Relaxed surfaces of MgZrO3 (R-3)

Miller indices refer to the conventional cell with roughly a = 5.4 Å, c = 14.2 Å. A slab's termination, or an adsorbate's site, needn't be the most stable one. Unless it was free, the lattice is the bulk crystal's, which may come from another functional.

A (0001) slab (10 Mg, 30 O and 10 Zr atoms), relaxed in r2SCAN with the first 20 atoms held:
50
Lattice="5.3351 0 0 -2.6676 4.6204 0 0 0 37.9447" pbc="T T F"
Zr 0 0 14.624
O 3.481 0.164 15.427
O 1.069 1.524 15.427
O 3.453 2.932 15.427
Mg 0 3.08 16.321
Mg 2.668 1.54 16.916
O -0.785 1.688 17.809
O 1.598 3.096 17.809
O -0.813 4.457 17.809
Zr 0 0 18.613
Zr 0 3.08 19.332
O 0.785 1.392 20.135
O -1.855 3.244 20.135
O 1.069 4.604 20.135
Mg 2.668 1.54 21.029
Mg 0 0 21.624
O 1.882 0.148 22.517
O 4.266 1.556 22.517
O 1.855 2.917 22.517
Zr 0 3.08 23.321
Mg 0 0 8.125
O 1.867 0.09 8.404
O 4.323 1.572 8.404
O 1.812 2.958 8.404
Zr 0 3.08 9.245
Zr 2.668 1.54 9.782
O 0.832 1.678 10.703
O -1.63 3.061 10.703
O 0.798 4.502 10.703
Mg 0 0 11.638
Mg 0 3.08 12.215
O 1.599 0.009 13.104
O 4.528 1.381 13.104
O 1.876 3.231 13.104
Zr 2.668 1.54 13.897
Zr 2.668 1.54 24.048
O 0.807 1.7 24.841
O -1.599 3.071 24.841
O 0.792 4.47 24.841
Mg 0 0 25.73
Mg 0 3.08 26.306
O 1.63 0.019 27.242
O 4.503 1.402 27.242
O 1.869 3.199 27.242
Zr 2.668 1.54 28.163
Zr 0 0 28.7
O 3.523 0.122 29.54
O 1.012 1.508 29.54
O 3.468 2.99 29.54
Mg 0 3.08 29.82
